Relaxed surfaces of CsAsS3 (P21)

Miller indices refer to the conventional cell with roughly a = 4.7 Å, b = 7.7 Å, c = 8.4 Å, beta = 99.2°. A slab's termination, or an adsorbate's site, needn't be the most stable one. Unless it was free, the lattice is the bulk crystal's, which may come from another functional.

A (001) slab (4 As, 4 Cs and 12 S atoms), relaxed in r2SCAN+rVV10:
20
Lattice="4.6732 0 0 0 7.6778 0 0 0 31.869" pbc="T T F"
S 1.965 0.774 8.345
S 3.394 7.014 8.397
As 0.24 0.286 9.891
Cs 3.301 3.84 10.175
S 1.003 6.312 11.016
S 0.918 2.588 12.608
Cs 3.33 7.669 13.406
As 1.688 4.154 13.83
S 3.224 3.064 15.227
S 4.625 4.527 15.426
S 0.684 0.688 16.443
S 2.085 6.902 16.642
As 3.621 0.315 18.039
Cs 1.979 3.83 18.463
S 4.391 6.427 19.261
S 4.306 2.473 20.853
Cs 2.008 0.001 21.694
As 0.396 4.125 21.978
S 1.915 3.175 23.472
S 3.344 4.613 23.524

A (011) slab (12 As, 12 Cs and 36 S atoms), relaxed in r2SCAN+rVV10 with the first 28 atoms held:
60
Lattice="9.3464 0 0 1.3459 11.2811 0 0 0 33.2557" pbc="T T F"
S 1.297 0.448 12.887
S 5.97 0.448 12.887
Cs 4.711 4.054 13.815
Cs 9.384 4.054 13.815
Cs 4.636 9.013 14.449
Cs 9.309 9.013 14.449
S 2.269 6.374 15.164
S 6.943 6.374 15.164
S 3.434 1.173 15.458
S 8.107 1.173 15.458
S 2.031 2.297 16.409
S 6.704 2.297 16.409
S 2.404 10.188 16.861
S 7.077 10.188 16.861
As 3.032 6.573 17.141
As 7.706 6.573 17.141
As 0.295 0.863 17.205
As 4.968 0.863 17.205
S 4.566 4.808 17.321
S 9.24 4.808 17.321
S 1.297 5.673 18.512
S 5.97 5.673 18.512
Cs 4.711 9.28 19.44
Cs 9.384 9.28 19.44
Cs 3.29 2.958 20.074
Cs 7.963 2.958 20.074
S 0.924 0.318 20.789
S 5.597 0.318 20.789
Cs 1.329 10.119 8.428
Cs 4.713 3.69 9.096
Cs 9.377 3.686 9.12
S 2.274 1.128 9.51
S 6.958 1.126 9.522
S 9.497 7.118 9.729
S 4.752 7.304 9.739
S 8.069 8.382 10.443
S 3.351 8.374 10.756
S 2.429 4.979 11.196
S 7.076 5.058 11.169
As 6.35 7.047 11.447
As 3.041 1.298 11.511
As 7.698 1.341 11.527
As 1.636 6.927 11.549
S 5.958 10.863 11.63
S 10.566 10.863 11.723
S 3.391 6.42 20.929
S 8.089 6.388 20.968
S 6.691 7.571 21.849
S 2.004 7.58 21.863
S 1.074 4.197 22.411
S 5.732 4.213 22.391
As 9.637 6.149 22.741
As 4.953 6.172 22.683
As 1.666 0.45 22.793
As 6.409 0.524 22.766
S 4.583 10.013 23.043
S 9.204 9.987 22.964
S 1.31 10.802 24.116
S 5.989 11.005 24.132
Cs 3.436 3.182 24.736

A (010) slab (4 As, 4 Cs and 12 S atoms), relaxed in r2SCAN+rVV10 with the first 10 atoms held:
20
Lattice="4.6732 0 0 1.3459 8.2652 0 0 0 29.8731" pbc="T T F"
S 2.404 0.82 12.029
S 4.78 3.435 12.544
Cs 1.383 6.664 13.301
As 1.641 2.019 13.613
S 3.376 3.612 14.005
S 3.615 7.445 15.868
S 1.239 4.83 16.383
Cs 4.636 1.601 17.14
As 4.378 6.246 17.452
S 2.643 4.653 17.844
S 3.455 7.428 8.417
S 1.159 4.923 8.78
Cs 4.552 1.627 9.31
As 4.281 6.236 9.934
S 2.516 4.559 10.249
S 2.488 0.853 19.91
S 4.802 3.438 20.317
Cs 1.549 6.625 20.712
As 1.673 2.075 21.452
S 3.421 3.685 21.791

A (100) slab (6 As, 6 Cs and 18 S atoms), relaxed in r2SCAN+rVV10 with the first 10 atoms held:
30
Lattice="7.6778 0 0 0 8.374 0 0 0 29.629" pbc="T T F"
Cs 0.003 0.823 12.802
S 3.084 2.656 12.955
As 0.315 5.367 13.803
S 4.546 2.605 14.369
S 6.408 6.427 14.749
S 2.57 8.067 14.88
S 0.707 3.515 15.26
As 4.153 0.754 15.826
S 6.923 3.465 16.674
Cs 3.842 5.298 16.827
S 7.548 5.881 8.13
Cs 7.428 1.274 8.206
S 2.603 3.68 8.422
As 1.366 5.376 9.516
S 4.269 3.453 9.578
S 2.501 0.438 10.24
S 0.497 3.577 10.827
As 4.059 1.633 11.064
S 6.776 4.373 12.093
Cs 3.831 6.156 12.181
Cs 7.67 8.339 17.448
S 2.937 1.748 17.536
As 0.22 4.488 18.565
S 4.336 2.544 18.802
S 6.34 5.683 19.389
As 5.205 0.745 20.113
S 0.43 2.668 20.051
S 6.442 2.441 21.207
Cs 3.589 4.847 21.423
S 3.709 0.24 21.499

A (021) slab (6 As, 6 Cs and 18 S atoms), relaxed in r2SCAN+rVV10 with the first 14 atoms held:
30
Lattice="4.6732 0 0 -1.9815 18.2264 0 0 0 27.0658" pbc="T T F"
S 3.376 6.808 11.597
S -1.058 11.069 11.672
Cs 1.309 13.801 11.806
As 1.641 5.198 11.912
Cs 0.037 1.783 13.155
S 1.239 8.915 13.24
As -0.295 10.649 13.613
S 1.453 16.762 13.828
S -0.924 14.173 14.463
S 2.643 9.369 14.64
S 0.049 17.538 15.079
S 2.269 3.573 15.153
Cs -0.037 6.305 15.287
As -1.686 15.928 15.394
S 2.241 0.26 8.175
Cs 0.003 2.754 8.484
S 2.593 16.34 9.601
Cs 1.319 9.26 9.95
As 1.04 18.019 10.092
S 0.082 6.006 10.319
S 2.404 3.492 10.909
S -0.716 16.69 11.07
S -0.093 1.333 16.671
Cs 1.308 12.742 16.74
S 0.034 9.566 17.021
As 3.056 3.068 17.102
S 2.406 7.006 17.728
S 1.339 1.768 18.036
S 3.348 10.375 18.3
As 1.589 8.696 18.634

A (031) slab (10 As, 10 Cs and 30 S atoms), relaxed in r2SCAN+rVV10 with the first 26 atoms held:
50
Lattice="4.6732 0 0 -0.6356 25.957 0 0 0 31.0937" pbc="T T F"
S 0.288 18.039 12.856
Cs 1.383 8.638 13.08
S 0.661 23.851 13.125
S 0.107 5.329 13.311
Cs 2.654 20.727 13.355
S 2.404 2.679 13.593
S 2.585 15.693 14.121
S 3.376 5.93 14.655
As 1.051 17.362 14.723
As 1.641 4.293 14.751
S 3.615 10.143 15.3
Cs 0.037 0.742 15.524
S 3.989 15.956 15.569
Cs 1.309 12.832 15.8
S 2.799 23.391 15.756
S 0.422 20.74 16.038
S 1.239 7.798 16.566
S 1.395 23.992 17.1
As 4.378 9.466 17.168
As -0.341 22.354 17.196
S 2.269 2.248 17.745
S 2.643 8.061 18.014
Cs 2.729 18.804 17.969
Cs -0.037 4.937 18.244
S 1.453 15.495 18.201
S 3.75 12.845 18.482
Cs 3.99 24.036 8.342
S 2.794 20.885 8.375
S 0.522 18.426 8.766
S 1.484 21.718 9.696
As -0.324 19.955 9.89
S 1.639 25.895 10.331
Cs 2.692 16.356 10.691
S 1.47 12.965 10.761
Cs 0.029 2.521 11.101
S 3.809 10.401 11.176
S 3.917 23.548 11.696
S 0.102 13.696 12.079
As 2.388 25.219 12.243
As 3.012 12.034 12.259
S 3.946 25.856 19.021
S 0.029 16.142 19.499
As 3.051 1.57 19.621
As 2.982 14.427 19.653
S 0.302 20.551 20.036
S 1.31 0.196 20.464
Cs 2.653 22.925 20.685
S 2.543 18.167 21.483
As 1.038 19.865 21.967
S 3.964 18.614 22.86

A (130) slab (10 As, 10 Cs and 30 S atoms), relaxed in r2SCAN+rVV10 with the first 20 atoms held:
50
Lattice="8.374 0 0 -2.2532 15.8247 0 0 0 28.3276" pbc="T T F"
S 3.515 6.097 12.236
S 5.676 10.642 12.498
Cs 0.072 8.322 12.666
S 1.103 15.246 12.922
S 2.656 2.927 13.196
As 1.505 0.886 13.286
As 4.615 9.046 13.424
Cs 6.049 1.912 13.499
S -0.307 4.86 13.68
S 2.714 12.075 13.882
S 2.764 10.13 14.474
S 4.925 14.675 14.736
Cs -0.679 12.356 14.904
S 2.605 3.454 15.16
S 1.905 6.96 15.434
As 0.754 4.919 15.524
Cs 5.298 5.945 15.737
As 3.864 13.079 15.662
S -1.058 8.894 15.918
S 4.216 0.284 16.12
Cs 1.839 0.2 8.294
S 2.486 11.621 8.92
Cs 5.448 9.729 9.108
S -1.151 12.805 9.1
S 4.456 4.035 9.358
S 3.891 2.211 10.124
S 6.513 6.618 10.299
Cs 0.995 4.269 10.442
S 1.574 11.185 10.666
As -0.183 12.666 11.013
S 1.071 14.655 10.984
As 5.431 5.003 11.181
Cs 4.415 13.648 11.188
S 0.402 0.784 11.465
S 3.48 8.048 11.647
S 1.959 14.152 16.66
Cs 0.797 0.665 17.172
S 6.275 2.913 17.417
S 1.823 7.453 17.407
S 1.216 10.97 17.58
As 0.003 8.912 17.765
As 5.249 1.074 18.047
Cs 4.57 9.83 18.004
S -1.762 12.942 18.235
S 3.413 4.002 18.772
S 6.024 6.386 18.979
S 3.504 2.029 19.282
As 5.597 4.389 19.436
S 1.255 11.637 19.495
As -0.516 12.997 19.909

A (122) slab (10 As, 10 Cs and 30 S atoms), relaxed in r2SCAN+rVV10 with the first 16 atoms held:
50
Lattice="11.3611 0 0 4.0815 11.3862 0 0 0 28.0249" pbc="T T F"
As 9.11 4.331 12.564
S 8.845 8.704 12.775
Cs 6.777 0.331 12.935
S 10.209 2.248 12.957
Cs 5.944 10.829 13.159
S 10.681 5.748 13.576
As 3.189 6.559 13.903
S 13.871 10.1 13.907
S 12.921 8.303 13.978
S 5.042 7.589 14.093
As 8.556 8.366 14.856
S 4.21 1.352 15.067
Cs 6.224 4.365 15.228
S 9.656 6.282 15.25
Cs 1.309 3.477 15.452
S 10.127 9.783 15.869
S 10.123 0.738 8.087
As 7.482 10.57 8.227
S 2.291 1.228 8.447
Cs 11.737 3.846 8.381
S 5.369 9.502 8.425
S 3.675 2.615 9.026
Cs 7.051 2.027 9.069
S 8.625 10.447 10.015
As 10.095 0.139 10.117
S 4.403 9.746 10.193
S 9.27 4.673 10.444
Cs 11.351 7.779 10.777
Cs 6.495 6.946 10.93
S 11.331 1.787 11.3
As 3.593 2.598 11.374
S 2.017 4.378 11.614
S 3.042 6.142 11.583
S 5.467 3.56 11.747
S 8.246 1.085 16.209
S 9.319 2.807 16.193
As 13.881 10.658 16.207
S 0.305 0.232 16.468
As 3.616 0.838 17.053
S 9.087 10.334 17.528
Cs 5.491 8.433 17.626
S 3.048 5.736 17.783
S 8.368 6.72 18.009
S 11.274 4.666 18.17
S 4.651 2.494 18.302
Cs 11.597 8.002 18.373
As 9.526 3.338 18.501
S 7.887 4.876 18.745
As 2.075 4.762 19.406
S 3.204 2.761 19.705

A (12-2) slab (10 As, 10 Cs and 30 S atoms), relaxed in r2SCAN+rVV10 with the first 19 atoms held:
50
Lattice="11.5031 0 0 -5.0026 10.2004 0 0 0 28.9874" pbc="T T F"
S 5.418 0.975 12.387
S 8.894 0.476 12.6
Cs 2.074 0.034 13.245
As 1.807 9.795 13.215
S 7.583 6.889 13.319
S 4.107 6.612 13.784
S 3.003 4.93 14.08
Cs -0.576 5.914 14.136
S 4.995 10.159 14.228
As 6.191 5.885 14.576
S 8.668 3.185 14.915
S 0.641 2.687 15.127
As 10.06 1.805 15.743
Cs 5.324 2.245 15.772
S -0.67 9.1 15.846
S -4.146 8.823 16.312
S 6.254 7.14 16.607
Cs 2.674 8.125 16.664
S 1.745 2.17 16.756
S 1.088 2.382 8.301
Cs 1.386 5.73 8.28
S 9.172 2.084 8.745
Cs 4.378 1.49 9.066
S 7.891 0.754 9.514
S -1.881 5.825 9.462
As -0.25 1.335 9.552
S -2.896 9.174 9.824
S 0.562 8.535 10.134
As -1.653 7.606 10.631
S 4.201 4.736 10.692
Cs 5.37 8.023 10.714
S 0.816 4.301 11.334
S -0.267 2.609 11.619
Cs 7.673 3.741 11.574
S 1.74 7.967 11.667
As 2.941 3.655 12.039
As -2.004 7.994 17.056
S 0.248 5.315 17.472
S 3.737 4.935 17.779
As 1.657 3.997 18.338
Cs 8.354 4.647 18.551
S 8.036 1.111 18.92
S 0.191 10.082 18.86
S -1.483 8.955 19.208
Cs 0.122 0.265 19.47
S 4.799 4.655 19.48
S 3.942 8.294 19.613
As 2.168 9.839 20.214
S 6.922 7.16 20.666
As 4.864 6.642 20.897

A (12-2) slab (10 As, 10 Cs and 30 S atoms), relaxed in r2SCAN+rVV10 with the first 19 atoms held:
50
Lattice="11.5031 0 0 -5.0026 10.2004 0 0 0 28.9874" pbc="T T F"
S 5.418 0.975 12.387
S 8.894 0.476 12.6
Cs 2.074 0.034 13.245
As 1.807 9.795 13.215
S 7.583 6.889 13.319
S 4.107 6.612 13.784
S 3.003 4.93 14.08
Cs -0.576 5.914 14.136
S 4.995 10.159 14.228
As 6.191 5.885 14.576
S 8.668 3.185 14.915
S 0.641 2.687 15.127
As 10.06 1.805 15.743
Cs 5.324 2.245 15.772
S -0.67 9.1 15.846
S -4.146 8.823 16.312
S 6.254 7.14 16.607
Cs 2.674 8.125 16.664
S 1.745 2.17 16.756
S 1.116 2.395 8.327
Cs 1.353 5.747 8.275
S 9.208 2.103 8.733
Cs 4.404 1.485 9.062
S 7.931 0.729 9.421
S -1.899 5.826 9.499
As -0.233 1.354 9.571
S -2.894 9.185 9.831
S 0.515 8.516 10.162
S 4.209 4.732 10.695
As -1.678 7.609 10.678
Cs 5.371 8.024 10.697
S 0.824 4.313 11.339
S -0.264 2.629 11.633
Cs 7.668 3.722 11.568
S 1.722 7.959 11.679
As 2.946 3.655 12.039
As -2.006 8 17.057
S 0.254 5.319 17.474
S 3.748 4.932 17.787
As 1.662 3.997 18.34
Cs 8.351 4.648 18.546
S 8.038 1.105 18.932
S 0.203 10.063 18.865
S -1.48 8.959 19.213
Cs 0.114 0.265 19.465
S 4.795 4.652 19.497
S 3.937 8.279 19.615
As 2.189 9.825 20.231
S 6.923 7.163 20.666
As 4.869 6.638 20.915

A (10-2) slab (8 As, 8 Cs and 24 S atoms), relaxed in r2SCAN+rVV10:
40
Lattice="7.6778 0 0 0 11.5031 0 0 0 29.6141" pbc="T T F"
S 5.218 4.345 8.491
Cs 7.435 1.501 8.647
S 6.395 9.011 8.718
S 7.085 5.144 8.828
As 0.13 7.523 9.115
S 2.868 2.23 10.137
As 4.333 3.752 10.583
Cs 3.761 10.164 10.732
S 3.03 5.638 10.813
S 0.508 7.728 11.492
S 4.458 6.81 11.648
S 6.354 0.922 11.942
Cs 0.127 4.208 12.115
S 6.795 8.977 12.307
As 0.244 11.016 12.3
As 4.109 6.845 13.985
Cs 3.798 2.079 14.056
S 3.031 8.93 14.095
S 2.526 5.449 14.291
S 0.653 11.205 14.64
S 4.492 10.049 14.974
S 6.365 4.302 15.323
S 6.87 0.82 15.519
As 0.27 2.906 15.629
Cs 7.637 7.671 15.558
S 2.956 0.774 17.307
As 4.083 10.238 17.314
Cs 3.966 5.543 17.499
S 2.515 8.829 17.672
S 0.619 2.941 17.966
S 4.347 2.023 18.122
S 6.869 4.113 18.801
Cs 7.6 11.089 18.882
As 0.494 5.999 19.031
S 6.707 7.52 19.477
As 3.969 2.228 20.499
S 3.246 4.607 20.786
S 2.556 0.74 20.896
Cs 3.596 8.249 20.967
S 1.379 5.406 21.123

A (13-1) slab (10 As, 10 Cs and 30 S atoms), relaxed in r2SCAN+rVV10 with the first 20 atoms held:
50
Lattice="8.9098 0 0 -3.6742 15.1026 0 0 0 28.4283" pbc="T T F"
S 5.098 7.709 12.131
Cs 1.991 5.998 12.598
As 3.976 12.999 12.635
S 7.325 5.03 12.844
Cs -0.43 14.446 13.127
S -0.528 8.441 13.161
S 7.509 1.403 13.464
S 1.882 2.659 13.607
As 6.496 7.128 13.627
S 3.146 14.699 14.094
S -2.066 11.442 14.334
As 0.485 1.63 14.839
Cs 3.736 9.731 14.802
S 0.161 8.763 15.048
Cs 4.99 3.077 15.331
S 1.217 12.174 15.365
S 0.344 5.136 15.668
S 3.628 6.392 15.811
As -0.669 10.861 15.831
S -0.344 3.329 16.298
Cs 2.841 13.927 8.602
Cs 5.153 7.089 8.753
S 0.588 9.107 8.894
S 3.749 10.513 9.149
S 3.689 0.506 9.772
S 3.361 4.24 9.796
S -0.493 7.659 9.864
As 2.418 9.246 10.247
Cs 0.534 2.272 10.415
S 5.218 1.35 10.825
Cs -1.991 10.708 10.855
S 6.659 4.643 10.962
S 5.252 14.046 11.29
As 4.606 3.58 11.399
S 1.959 12.607 11.51
S 1.573 10.674 12
S 3.343 0.027 16.626
As 2.335 4.846 16.743
Cs 5.467 13.393 16.972
S 1.905 12.45 17.261
S 6.649 0.772 17.447
S 5.156 9.42 17.769
Cs -1.093 7.17 18.048
As 4.376 7.48 18.03
As 1.084 14.543 18.08
S 5.889 4.111 18.708
S 2.227 7.738 18.71
S 1.974 5.709 18.879
S 7.626 1.084 19.199
As 7.271 3.201 19.951

A (021) slab (6 As, 6 Cs and 18 S atoms), relaxed in r2SCAN+rVV10 with the first 13 atoms held:
30
Lattice="4.6732 0 0 -1.9815 18.2264 0 0 0 28.3108" pbc="T T F"
As 1.051 18.145 12.131
S 0.107 6.032 12.345
S 2.404 3.443 12.98
S -0.685 16.866 13.157
S 3.376 6.808 13.596
S -1.058 11.069 13.671
Cs 1.309 13.801 13.805
As 1.641 5.198 13.911
Cs 0.037 1.783 15.153
S 1.239 8.915 15.239
As -0.295 10.649 15.612
S 1.453 16.762 15.827
S -0.924 14.173 16.461
Cs 2.63 16.538 8.43
S 1.45 13.321 8.724
S -0.848 10.885 9.452
S 0.115 14.261 9.943
S 2.286 0.329 10.125
As 3.005 12.594 10.343
Cs 0.036 2.971 10.579
Cs 1.355 9.375 11.723
S 2.571 16.423 11.77
S 2.641 9.372 16.638
S 2.317 3.825 16.908
S 0.025 17.586 17.013
Cs 0.006 6.371 17.356
As -1.678 15.9 17.41
S -0.11 1.65 18.666
As 3.055 3.403 18.911
S 1.316 2.272 19.966
